Relaxed surfaces of Cu3AsS4 (P-43m)

Miller indices refer to the conventional cell with roughly a = 5.3 Å. A slab's termination, or an adsorbate's site, needn't be the most stable one. Unless it was free, the lattice is the bulk crystal's, which may come from another functional.

A (110) slab (3 As, 9 Cu and 12 S atoms), relaxed in r2SCAN with the first 8 atoms held:
24
Lattice="5.2584 0 0 0 7.4365 0 0 0 23.4538" pbc="T T F"
S 1.327 0 10.825
Cu 2.629 1.859 10.806
S 1.327 3.718 10.788
Cu 2.629 5.577 10.806
Cu 0 0 12.666
S 3.931 1.841 12.666
As 0 3.718 12.666
S 3.931 5.596 12.666
S 1.417 3.718 6.939
S 1.141 0 7.11
Cu 2.258 1.855 7.595
Cu 2.258 5.581 7.595
Cu 0.164 3.718 8.765
S 3.965 1.933 8.944
S 3.965 5.504 8.944
As 5.227 0 8.976
S 1.303 0 14.49
S 1.336 3.718 14.511
Cu 2.649 1.822 14.582
Cu 2.649 5.614 14.582
Cu 4.855 3.718 15.938
S 3.942 1.757 16.439
S 3.942 5.68 16.439
As 0.119 0 16.515

A (111) slab (4 As, 12 Cu and 16 S atoms), relaxed in r2SCAN with the first 16 atoms held:
32
Lattice="7.4365 0 0 3.7182 6.4402 0 0 0 24.0142" pbc="T T F"
S 3.718 2.147 10.136
S 7.436 2.168 10.106
S 5.596 5.356 10.106
S 9.277 5.356 10.106
As 0 0 10.872
Cu 3.718 0 10.872
Cu 1.859 3.22 10.872
Cu 5.577 3.22 10.872
S 3.718 0.021 13.142
S 1.877 3.21 13.142
S 5.559 3.21 13.142
S 0 0 13.172
Cu 1.859 1.073 13.908
Cu 5.577 1.073 13.908
Cu 3.718 4.293 13.908
As 7.436 4.293 13.908
S 1.907 1.101 7.059
S 5.529 1.101 7.059
S 3.718 4.238 7.059
S 7.436 4.293 7.207
As 3.718 2.147 7.834
Cu 7.436 2.172 7.78
Cu 5.599 5.354 7.78
Cu 9.274 5.354 7.78
S 1.912 1.104 16.236
S 5.524 1.104 16.236
S 3.718 4.232 16.236
S 7.436 4.293 16.237
Cu 7.436 2.128 16.45
Cu 5.562 5.376 16.45
Cu 9.311 5.376 16.45
As 3.718 2.147 17.228

A (221) slab (6 As, 18 Cu and 24 S atoms), relaxed in r2SCAN with the first 20 atoms held:
48
Lattice="7.4365 0 0 3.7182 11.1547 0 0 0 24.2314" pbc="T T F"
Cu 3.718 2.479 10.15
As 7.436 2.479 10.15
S 3.718 9.302 10.61
S 7.436 9.314 10.576
Cu 5.577 10.535 11.027
Cu 9.296 10.535 11.027
S 5.559 6.185 11.461
S 9.314 6.185 11.461
Cu 3.718 7.436 11.903
As 7.436 7.436 11.903
S 3.718 3.117 12.328
S 7.436 3.105 12.363
Cu 1.859 4.338 12.779
Cu 5.577 4.338 12.779
S 5.559 11.143 13.213
S 9.314 11.143 13.213
As 3.718 1.239 13.656
Cu 7.436 1.239 13.656
S 3.718 8.074 14.081
S 7.436 8.062 14.115
S 7.436 10.522 7.035
S 3.718 10.224 7.056
Cu 1.844 0 7.874
Cu 5.592 0 7.874
S 5.569 7.364 7.975
S 9.304 7.364 7.975
Cu 7.436 8.706 8.308
As 3.718 8.499 8.436
S 7.436 4.25 8.833
S 3.718 4.336 8.989
Cu 1.882 5.492 9.256
Cu 5.555 5.492 9.256
S 1.898 1.228 9.668
S 5.539 1.228 9.668
Cu 5.559 9.313 14.621
Cu 9.314 9.313 14.621
Cu 7.436 6.022 14.893
S 1.929 4.985 15.007
S 5.508 4.985 15.007
As 3.718 6.361 15.62
Cu 1.896 2.932 15.789
Cu 5.54 2.932 15.789
S 3.718 1.718 15.927
S 7.436 1.833 15.879
Cu 7.436 10.763 16.678
S 5.452 9.815 16.828
S 9.421 9.815 16.828
As 7.436 0.005 17.391

A (331) slab (9 As, 27 Cu and 36 S atoms), relaxed in r2SCAN with the first 24 atoms held:
72
Lattice="7.4365 0 0 3.7182 16.2074 0 0 0 24.1072" pbc="T T F"
S 1.877 7.238 10.701
S 5.559 7.238 10.701
S 3.718 15.363 10.724
S 7.436 15.371 10.689
Cu 1.859 0.427 11.005
Cu 5.577 0.427 11.005
Cu 3.718 8.53 11.005
As 7.436 8.53 11.005
S 3.718 4.282 11.895
S 7.436 4.273 11.931
S 5.559 12.356 11.907
S 9.314 12.356 11.907
Cu 1.859 5.545 12.212
Cu 5.577 5.545 12.212
Cu 3.718 13.648 12.212
As 7.436 13.648 12.212
S 1.841 1.267 13.114
S 5.596 1.267 13.114
S 3.718 9.4 13.102
S 7.436 9.392 13.137
As 3.718 2.559 13.418
Cu 7.436 2.559 13.418
Cu 5.577 10.663 13.418
Cu 9.296 10.663 13.418
S 3.718 0.08 7.061
S 1.97 8.104 7.062
S 5.466 8.104 7.062
S 3.718 15.983 7.093
As 3.718 9.525 7.311
Cu 7.436 8.861 7.74
Cu 1.836 0.784 7.823
Cu 5.601 0.784 7.823
S 7.436 5.09 8.291
S 3.718 5.199 8.348
S 5.566 13.214 8.265
S 9.307 13.214 8.265
Cu 7.436 14.584 8.479
Cu 1.895 6.397 8.555
Cu 5.541 6.397 8.555
As 3.718 14.385 8.622
S 1.894 2.178 9.491
S 5.543 2.178 9.491
S 3.718 10.214 9.542
S 7.436 10.254 9.506
Cu 3.718 3.518 9.738
As 7.436 3.498 9.796
Cu 5.554 11.519 9.756
Cu 9.319 11.519 9.756
S 1.749 6.422 14.326
S 5.688 6.422 14.326
S 3.718 14.49 14.308
S 7.436 14.619 14.305
As 3.718 7.631 14.578
Cu 5.524 15.831 14.715
Cu 9.349 15.831 14.715
Cu 7.436 7.819 14.885
Cu 1.87 4.493 15.325
Cu 5.567 4.493 15.325
Cu 7.436 12.673 15.311
S 5.525 11.611 15.545
S 9.348 11.611 15.545
S 3.718 3.323 15.614
S 7.436 3.365 15.569
As 3.718 13.005 16.04
Cu 5.54 9.598 16.431
Cu 9.333 9.598 16.431
Cu 3.718 1.305 16.598
S 3.718 8.368 16.653
S 1.744 0.344 16.859
S 5.693 0.344 16.859
S 7.436 8.705 16.909
As 7.436 1.728 17.278

A (110) slab (6 As, 18 Cu and 24 S atoms), relaxed in r2SCAN:
48
Lattice="7.4365 0 0 0 10.5168 0 0 0 25.3311" pbc="T T F"
S 3.718 9.02 7.036
S 0 9.361 7.125
Cu 1.816 8.221 7.625
Cu 5.621 8.221 7.625
Cu 3.718 10.433 8.746
As 0 4.979 8.801
S 1.84 1.307 8.879
S 5.596 1.307 8.879
S 1.816 6.455 8.928
S 5.62 6.455 8.928
As 0 0.073 8.971
Cu 3.718 5.483 9.429
Cu 1.818 2.578 10.748
Cu 5.618 2.578 10.748
S 0 3.962 10.837
Cu 1.859 7.836 10.776
Cu 5.577 7.836 10.776
S 0 9.18 10.801
S 3.718 9.233 10.756
S 3.718 3.825 10.852
Cu 0 0.016 12.632
As 3.718 10.473 12.623
S 1.858 1.317 12.668
S 5.578 1.317 12.668
As 3.718 5.215 12.708
Cu 0 5.275 12.699
S 1.858 6.576 12.663
S 5.578 6.576 12.663
S 0 3.921 14.531
S 3.718 9.083 14.479
S 0 9.221 14.494
Cu 1.859 2.578 14.555
Cu 5.577 2.578 14.555
S 3.718 3.974 14.575
Cu 1.818 7.836 14.583
Cu 5.618 7.836 14.583
Cu 3.718 0.224 15.902
S 1.816 1.197 16.403
S 5.62 1.197 16.403
As 0 5.331 16.36
S 1.84 6.565 16.452
S 5.596 6.565 16.452
As 0 10.237 16.53
Cu 3.718 5.175 16.585
Cu 1.816 2.963 17.707
Cu 5.621 2.963 17.707
S 0 4.103 18.206
S 3.718 3.761 18.295
